Relaxed structures: Cu(001) on Hf-ended SrHfO3(101) (orthorhombic perovskite structure)

The metal film is strained to fit the substrate, and the learned potential PET-MAD placed it. DFT then relaxed the substrate's upper half and the film's two nearest planes, with the rest of the film rigid.

The substrate's slab alone (12 Hf, 36 O and 12 Sr atoms), relaxed in r2SCAN+rVV10:
60
Lattice="0 -8.1393 0 8.1563 0 0 0 0 28.8368" pbc="T T F"
O 6.045 -7.808 5.519
O 6.045 -4.402 5.519
O 2.281 -3.724 5.5
O 2.281 -0.348 5.5
Sr 0.369 -2.035 5.574
Sr 4.061 -2.036 5.59
Sr 4.154 -6.105 5.717
Sr 7.92 -6.105 5.688
O 1.788 -6.105 7.154
O 0.062 -3.698 7.348
O 0.062 -0.373 7.348
O 5.749 -2.035 7.35
Hf 2.1 -8.119 7.498
Hf 2.1 -4.091 7.498
Hf 6.171 -4.058 7.513
Hf 6.171 -0.013 7.513
O 4.136 -7.763 7.739
O 4.136 -4.447 7.739
O 6.572 -6.105 7.79
O 2.399 -2.035 7.832
Sr 0.141 -2.035 9.475
Sr 4.247 -2.035 9.549
O 1.866 -7.838 9.585
O 1.866 -4.372 9.585
O 6.409 -3.755 9.592
O 6.409 -0.316 9.592
Sr 4.013 -6.105 9.701
Sr 8.139 -6.105 9.743
O 5.948 -6.104 11.268
O 4.13 -3.784 11.392
O 1.767 -2.034 11.365
O 4.131 -0.284 11.392
Hf 2.082 -4.062 11.611
Hf 6.18 -4.064 11.605
Hf 2.082 -0.006 11.611
Hf 6.18 -0.004 11.605
O 0.053 -7.83 11.862
O 2.426 -6.104 11.901
O 0.053 -4.377 11.862
O 6.386 -2.034 12.01
O 5.926 -7.823 13.66
O 5.925 -4.379 13.66
O 2.294 -3.724 13.673
Sr 4.248 -2.034 13.675
O 2.293 -0.346 13.673
Sr 0.014 -6.103 13.838
Sr 0.102 -2.034 13.752
Sr 4.054 -6.102 13.876
O 2.03 -6.103 15.45
O 0.045 -4.026 15.396
O 6.149 -2.033 15.4
O 0.045 -0.04 15.395
Hf 6.145 -8.102 15.587
Hf 6.145 -4.102 15.587
Hf 2.103 -4.004 15.608
Hf 2.103 -0.063 15.608
O 4.123 -8.089 15.781
O 4.123 -4.116 15.783
O 6.286 -6.102 15.916
O 2.034 -2.033 16.04

The strained film alone (40 Cu atoms), relaxed in r2SCAN+rVV10:
40
Lattice="0 -8.1393 0 8.1563 0 0 0 0 28.8368" pbc="T T F"
Cu 1.917 -7.682 18.326
Cu 4.364 -6.868 18.326
Cu 6.811 -6.054 18.326
Cu 1.101 -5.24 18.326
Cu 3.548 -4.426 18.326
Cu 5.995 -3.612 18.326
Cu 0.285 -2.798 18.326
Cu 2.732 -1.984 18.326
Cu 5.179 -1.17 18.326
Cu 7.626 -0.356 18.326
Cu 5.996 -7.682 20.008
Cu 0.286 -6.868 20.008
Cu 2.733 -6.054 20.008
Cu 5.18 -5.24 20.008
Cu 7.627 -4.426 20.008
Cu 1.917 -3.612 20.008
Cu 4.364 -2.798 20.008
Cu 6.811 -1.984 20.008
Cu 1.102 -1.17 20.008
Cu 3.549 -0.356 20.008
Cu 1.917 -7.68 21.777
Cu 4.364 -6.866 21.777
Cu 6.811 -6.053 21.777
Cu 1.102 -5.239 21.777
Cu 3.549 -4.425 21.777
Cu 5.996 -3.611 21.777
Cu 0.286 -2.797 21.777
Cu 2.733 -1.983 21.777
Cu 5.18 -1.169 21.777
Cu 7.627 -0.355 21.777
Cu 5.995 -7.68 23.558
Cu 0.286 -6.867 23.558
Cu 2.733 -6.053 23.558
Cu 5.18 -5.239 23.558
Cu 7.627 -4.425 23.558
Cu 1.917 -3.611 23.558
Cu 4.364 -2.797 23.558
Cu 6.811 -1.983 23.558
Cu 1.102 -1.169 23.558
Cu 3.549 -0.355 23.558
